Relaxed structures: I4/mcm W5Si3(110) on Pbam Bi2Al4O9(100)

4 cells of W5Si3(110) on 3 of Bi2Al4O9(100), with [001] along [01-1]; the film is strained by +2.9% and +0.3% in the plane and −1.1% along its normal. The learned potential PET-MAD placed the film on the substrate, for up to three pairs of terminations. DFT then relaxed up to 6 Å on each side of the interface, with the rest of the substrate held and the rest of the film rigid, and the same atoms of each slab alone.

The interface (60 Al, 30 Bi, 135 O, 48 Si and 80 W atoms), relaxed in r2SCAN+rVV10:
353
Lattice="5.6766 8.1016 0 -11.3532 8.1016 0 0 0 50.4" pbc="T T F"
Bi 0.001 1.065 7.508
Bi -5.675 9.166 7.508
Bi 0.001 9.166 7.508
O -5.676 7.503 8.721
O 0.001 7.503 8.721
O -5.676 15.604 8.721
O -1.372 1.779 8.836
O -9.983 9.891 8.831
O -7.049 9.881 8.836
O -4.306 9.891 8.831
O -1.372 9.881 8.836
O 1.371 9.891 8.831
O -8.516 7.452 8.922
O -2.84 7.452 8.922
O 2.837 7.452 8.922
Al -2.839 2.262 9.604
Al -8.516 10.364 9.604
Al -2.839 10.364 9.604
Al -9.917 7.83 9.886
Al -7.113 7.832 9.882
Al -4.24 7.83 9.886
Al -1.436 7.832 9.882
Al 1.436 7.83 9.886
Al 4.241 7.832 9.882
O -2.839 3.84 10.226
O -8.516 11.942 10.226
O -2.839 11.942 10.226
O -8.52 9.054 10.926
O -2.843 9.054 10.926
O 2.834 9.054 10.926
O -0.001 0.478 10.958
O -7.126 6.402 11.028
O -4.228 6.399 11.027
O -1.449 6.402 11.028
O 1.448 6.399 11.027
O 4.227 6.402 11.028
O -5.678 8.58 10.958
O -0.001 8.58 10.958
O -4.228 14.501 11.027
Al -2.838 5.299 11.151
Al 2.839 5.299 11.151
Al -2.838 13.4 11.151
Bi 0 2.693 11.277
Bi -5.677 10.794 11.277
Bi 0 10.794 11.277
Bi -5.677 6.749 12.552
Bi -0.001 6.749 12.552
Bi -5.677 14.851 12.552
O -5.676 4.592 12.739
O 0 4.592 12.739
Al -8.516 9.42 12.696
Al -2.839 9.42 12.696
Al 2.837 9.42 12.696
O -5.677 12.694 12.739
O -2.839 4.758 12.82
O 2.838 4.758 12.82
O -2.839 12.86 12.82
O -1.408 2.356 12.873
O 1.406 2.356 12.875
O -7.085 10.458 12.873
O -4.27 10.458 12.875
O -1.408 10.458 12.873
O 1.406 10.458 12.875
Al -4.199 4.051 13.84
Al -1.477 4.051 13.84
Al 1.477 4.051 13.84
O -8.515 8.102 13.84
O -2.838 8.102 13.84
O 2.838 8.102 13.84
Al -7.154 12.152 13.84
Al -4.199 12.152 13.84
Al -1.477 12.152 13.84
O -7.098 5.721 14.814
O -4.256 5.721 14.814
O -1.421 5.721 14.814
O 1.421 5.721 14.814
O -7.098 13.822 14.814
O -4.256 13.822 14.814
O -2.838 3.345 14.898
O 0 3.497 14.942
O -8.515 11.447 14.898
O -2.838 11.447 14.898
O -5.677 11.598 14.942
O 0 11.598 14.942
Al -8.515 6.788 14.985
Al -2.838 6.788 14.985
Al 2.838 6.788 14.985
Bi 0 1.337 15.125
Bi -5.677 9.439 15.125
Bi 0 9.439 15.125
Bi -5.677 5.388 16.404
Bi 0 5.388 16.404
Bi -5.677 13.49 16.404
Al -2.838 2.737 16.543
Al -8.515 10.839 16.543
Al -2.838 10.839 16.543
O -8.515 7.396 16.631
O -2.838 7.396 16.631
O 2.838 7.396 16.631
O -5.677 7.547 16.586
O 0 7.547 16.586
O -5.677 15.649 16.586
O -1.421 1.67 16.714
O -9.932 9.771 16.714
O -7.098 9.771 16.714
O -4.256 9.771 16.714
O -1.421 9.771 16.714
O 1.421 9.771 16.714
O -2.838 4.051 17.688
O 2.838 4.051 17.688
Al -9.876 8.102 17.688
Al -7.154 8.102 17.688
Al -4.199 8.102 17.688
Al -1.477 8.102 17.688
Al 1.477 8.102 17.688
Al 4.199 8.102 17.688
O -2.838 12.152 17.688
O -7.098 6.432 18.662
O -4.256 6.432 18.662
O -1.421 6.432 18.662
O 1.421 6.432 18.662
O 4.256 6.432 18.662
O -8.515 8.807 18.746
O -2.838 8.807 18.746
O 2.838 8.807 18.746
O -4.256 14.533 18.662
O 0 0.554 18.79
Al -2.838 5.364 18.833
Al 2.838 5.364 18.833
O -5.677 8.656 18.79
O 0 8.656 18.79
Al -2.838 13.466 18.833
Bi 0 2.713 18.973
Bi -5.677 10.815 18.973
Bi 0 10.815 18.973
Bi -5.677 6.764 20.251
Bi 0 6.764 20.251
Bi -5.677 14.866 20.251
O -5.677 4.605 20.434
O 0 4.605 20.434
Al -8.515 9.415 20.391
Al -2.838 9.415 20.391
Al 2.838 9.415 20.391
O -5.677 12.707 20.434
O -2.838 4.757 20.478
O 2.838 4.757 20.478
O -2.838 12.858 20.478
O -1.421 2.381 20.562
O 1.421 2.381 20.562
O -7.098 10.482 20.562
O -4.256 10.482 20.562
O -1.421 10.482 20.562
O 1.421 10.482 20.562
Al -4.199 4.051 21.536
Al -1.477 4.051 21.536
Al 1.477 4.051 21.536
O -8.515 8.102 21.536
O -2.838 8.102 21.536
O 2.838 8.102 21.536
Al -7.154 12.152 21.536
Al -4.199 12.152 21.536
Al -1.477 12.152 21.536
O -2.855 3.348 22.546
O -4.288 5.747 22.476
O -7.086 5.756 22.505
O -1.414 5.756 22.517
O 1.408 5.753 22.511
O -8.511 11.429 22.543
O -7.07 13.828 22.476
O -4.269 13.844 22.491
O 0.003 3.511 22.638
O -2.825 11.46 22.579
O -5.673 11.609 22.638
Al -8.522 6.785 22.682
Al -2.859 6.78 22.685
Al 2.858 6.767 22.66
O -0.001 11.617 22.668
Bi 0.032 1.346 22.754
Bi -5.686 9.461 22.826
Bi -0.006 9.45 22.947
Bi -5.675 5.431 24.089
Bi -0.002 5.394 24.114
Bi -5.671 13.508 24.087
O -1.459 1.716 24.242
Al -2.843 2.81 24.206
Al -8.527 10.866 24.209
O -9.898 9.75 24.291
O -4.22 9.846 24.343
Al -2.825 10.938 24.255
O -5.687 15.703 24.346
O 2.966 7.126 24.429
O -5.669 7.637 24.417
O -7.114 9.795 24.361
O -2.978 7.122 24.467
O -8.543 7.159 24.451
O -0.008 7.65 24.478
O -1.452 9.813 24.482
O 1.468 9.788 24.466
O 2.715 4.236 25.097
O -2.732 4.259 25.124
O -2.877 12.394 25.199
Al 4.231 8.417 25.33
Al -4.224 8.428 25.444
Al -9.911 8.333 25.472
Al -7.09 8.353 25.536
Al -1.401 8.341 25.646
Al 1.436 8.31 25.618
Al 2.896 5.797 25.728
Al -2.884 5.818 25.784
Al -2.874 13.982 25.804
O -1.384 6.398 26.442
O 1.406 6.395 26.379
O -8.519 8.874 26.414
O -0.053 0.679 26.514
O -7.083 6.484 26.503
O 2.932 8.635 26.475
O -2.874 8.678 26.51
O -4.306 14.643 26.536
O -6.995 14.079 26.615
O -4.328 6.008 26.701
O -5.617 8.68 26.663
O 0.032 8.608 26.845
Bi -5.849 15.273 27.797
Bi 0.039 6.78 27.866
Bi -5.629 7.008 27.886
Si -3.895 3.92 30.452
Si -2.482 5.954 30.462
Si -9.526 7.969 30.466
Si -1.091 8.02 30.528
Si -8.138 9.998 30.45
Si 0.37 9.992 30.464
Si -6.728 12.016 30.467
Si -5.284 13.973 30.55
Si 1.076 4.928 31.406
Si -6.023 6.951 31.444
Si 3.92 8.988 31.402
Si -3.181 11.008 31.396
W 0.788 2.096 31.514
W -1.465 3.716 31.513
W 3.602 6.155 31.539
W 1.386 7.765 31.54
W -3.496 8.184 31.535
W -5.718 9.785 31.531
W -0.647 12.232 31.526
W -2.879 13.838 31.519
W -4.077 5.564 32.465
W -0.864 6.322 32.466
W -7.953 8.353 32.469
W -1.237 9.65 32.486
W 1.975 10.376 32.464
W -8.333 11.644 32.464
W -5.129 12.351 32.502
W -5.497 15.697 32.453
W -1.051 1.885 33.815
W 0.369 3.924 33.815
Si -2.251 4.267 33.811
W 1.791 5.932 33.822
W -6.732 5.952 33.83
Si -2.682 7.622 33.816
W -5.301 7.958 33.831
W 3.203 7.979 33.822
Si 0.581 8.317 33.822
Si -9.783 9.643 33.811
W -3.889 10 33.824
Si -6.524 10.325 33.824
Si 0.16 11.685 33.817
W -2.47 12.012 33.823
Si -6.941 13.697 33.821
Si -3.673 14.389 33.811
W -4.022 5.528 35.14
W -0.921 6.357 35.139
W -8.018 8.383 35.143
W -1.18 9.584 35.149
W 1.925 10.411 35.137
W -8.289 11.606 35.142
W -5.438 15.657 35.134
W -5.179 12.433 35.153
Si 1.076 4.931 36.074
Si -6.02 6.956 36.074
Si 3.914 8.982 36.074
Si -3.182 11.007 36.074
W 0.804 2.088 36.176
W -1.486 3.723 36.18
W 3.642 6.139 36.176
W 1.352 7.774 36.18
W -3.454 8.164 36.176
W -5.743 9.8 36.18
W -0.615 12.215 36.176
W -2.905 13.85 36.18
Si -3.889 3.918 37.164
Si -2.472 5.944 37.167
Si -9.568 7.969 37.167
Si -1.051 7.969 37.164
Si -8.147 9.994 37.164
Si 0.367 9.994 37.167
Si -6.729 12.02 37.167
Si -5.309 14.045 37.164
Si -0.342 2.902 38.236
W 2.224 4.112 38.157
W -0.07 5.75 38.154
W -4.872 6.138 38.157
Si 2.497 6.953 38.236
W -7.165 7.776 38.154
W 5.062 8.163 38.157
Si -4.599 8.978 38.236
W 2.769 9.801 38.154
W -2.033 10.188 38.157
W -4.327 11.826 38.154
Si -1.761 13.029 38.236
W -2.319 4.314 39.191
W -2.618 7.571 39.194
W 0.519 8.364 39.191
W -9.714 9.597 39.194
W -6.577 10.39 39.191
W 0.22 11.622 39.194
W -6.876 13.648 39.194
W -3.739 14.441 39.191
W -1.053 1.899 40.488
W 0.367 3.91 40.49
Si -4.059 5.569 40.505
W -6.729 5.935 40.49
W 1.785 5.95 40.488
Si -0.884 6.307 40.501
W -5.311 7.975 40.488
W 3.205 7.96 40.49
Si -7.98 8.332 40.501
Si -1.22 9.62 40.505
W -3.89 9.986 40.49
Si 1.954 10.357 40.501
Si -8.316 11.645 40.505
W -2.473 12.026 40.488
Si -5.142 12.383 40.501
Si -5.478 15.696 40.505
W -2.244 4.252 41.85
W -2.694 7.637 41.851
W 0.594 8.303 41.85
W -9.79 9.662 41.851
W -6.501 10.329 41.85
W 0.145 11.688 41.851
W -6.951 13.713 41.851
W -3.663 14.379 41.85
W 2.1 4.207 42.674
W 0.04 5.661 42.677
W -4.996 6.232 42.674
W -7.055 7.687 42.677
W 4.939 8.258 42.674
W 2.879 9.712 42.677
W -2.157 10.283 42.674
W -4.217 11.738 42.677
Si -0.344 2.901 42.917
Si 2.494 6.952 42.917
Si -4.601 8.977 42.917
Si -1.763 13.028 42.917

The strained slab of I4/mcm W5Si3(110) alone (48 Si and 80 W atoms), relaxed in r2SCAN+rVV10:
128
Lattice="5.6766 8.1016 0 -11.3532 8.1016 0 0 0 25.6" pbc="T T F"
Si -3.891 3.909 6.608
Si -2.472 5.934 6.611
Si -9.568 7.96 6.611
Si -1.053 7.96 6.608
Si -8.148 9.985 6.608
Si 0.366 9.985 6.611
Si -6.729 12.01 6.611
Si -5.31 14.036 6.608
Si 1.077 4.921 7.543
Si -6.019 6.947 7.543
Si 3.915 8.972 7.543
Si -3.181 10.998 7.543
W 0.777 2.093 7.665
W -1.464 3.7 7.665
W 3.616 6.144 7.665
W 1.374 7.75 7.665
W -3.48 8.169 7.665
W -5.721 9.776 7.665
W -0.642 12.22 7.665
W -2.883 13.826 7.665
W -4.08 5.559 8.606
W -0.863 6.308 8.605
W -7.959 8.334 8.605
W -1.242 9.61 8.606
W 1.975 10.359 8.605
W -8.337 11.636 8.606
W -5.121 12.385 8.605
W -5.499 15.686 8.606
W -1.048 1.872 9.956
W 0.362 3.919 9.956
Si -2.258 4.252 9.953
W -6.733 5.944 9.956
W 1.791 5.923 9.956
Si -2.684 7.615 9.951
W -5.305 7.948 9.956
W 3.201 7.97 9.956
Si 0.58 8.303 9.953
Si -9.78 9.64 9.951
W -3.895 9.995 9.956
Si -6.516 10.328 9.953
Si 0.154 11.665 9.951
W -2.467 11.999 9.956
Si -6.942 13.691 9.951
Si -3.677 14.379 9.953
W -4.023 5.519 11.276
W -0.92 6.349 11.275
W -8.016 8.375 11.275
W -1.185 9.569 11.276
W 1.918 10.4 11.275
W -8.281 11.595 11.276
W -5.178 12.426 11.275
W -5.442 15.646 11.276
Si 1.075 4.921 12.208
Si -6.021 6.947 12.208
Si 3.913 8.972 12.208
Si -3.183 10.997 12.208
W 0.803 2.078 12.31
W -1.487 3.714 12.314
W 3.642 6.129 12.31
W 1.352 7.764 12.314
W -3.454 8.155 12.31
W -5.744 9.79 12.314
W -0.616 12.205 12.31
W -2.906 13.841 12.314
Si -3.89 3.908 13.298
Si -2.472 5.934 13.301
Si -9.568 7.959 13.301
Si -1.052 7.959 13.298
Si -8.148 9.984 13.298
Si 0.366 9.985 13.301
Si -6.73 12.01 13.301
Si -5.309 14.035 13.298
W 2.223 4.103 14.291
W -0.07 5.74 14.287
W -4.873 6.128 14.291
W -7.166 7.766 14.287
W 5.062 8.153 14.291
W 2.768 9.791 14.287
W -2.034 10.179 14.291
W -4.328 11.817 14.287
Si -0.342 2.892 14.37
Si 2.496 6.943 14.37
Si -4.6 8.969 14.37
Si -1.762 13.019 14.37
W -2.32 4.304 15.325
W -2.619 7.562 15.328
W 0.518 8.355 15.325
W -9.715 9.587 15.328
W -6.578 10.38 15.325
W 0.219 11.613 15.328
W -6.877 13.638 15.328
W -3.739 14.431 15.325
W -1.054 1.889 16.622
W 0.366 3.9 16.624
Si -4.059 5.559 16.639
W -6.729 5.925 16.624
W 1.784 5.94 16.622
Si -0.885 6.297 16.635
W -5.312 7.965 16.622
W 3.205 7.951 16.624
Si -7.981 8.322 16.635
Si -1.221 9.61 16.639
W -3.891 9.976 16.624
Si 1.953 10.348 16.635
Si -8.317 11.635 16.639
W -2.473 12.016 16.622
Si -5.143 12.373 16.635
Si -5.478 15.686 16.639
W -2.245 4.243 17.984
W -2.694 7.627 17.985
W 0.594 8.293 17.984
W -9.79 9.653 17.985
W -6.502 10.319 17.984
W 0.144 11.678 17.985
W -6.952 13.704 17.985
W -3.664 14.37 17.984
W 2.099 4.197 18.808
W 0.04 5.652 18.811
W -4.996 6.223 18.808
W -7.056 7.677 18.811
W 4.938 8.248 18.808
W 2.878 9.703 18.811
W -2.158 10.273 18.808
W -4.218 11.728 18.811
Si -0.345 2.891 19.051
Si 2.494 6.942 19.051
Si -4.602 8.968 19.051
Si -1.764 13.018 19.051
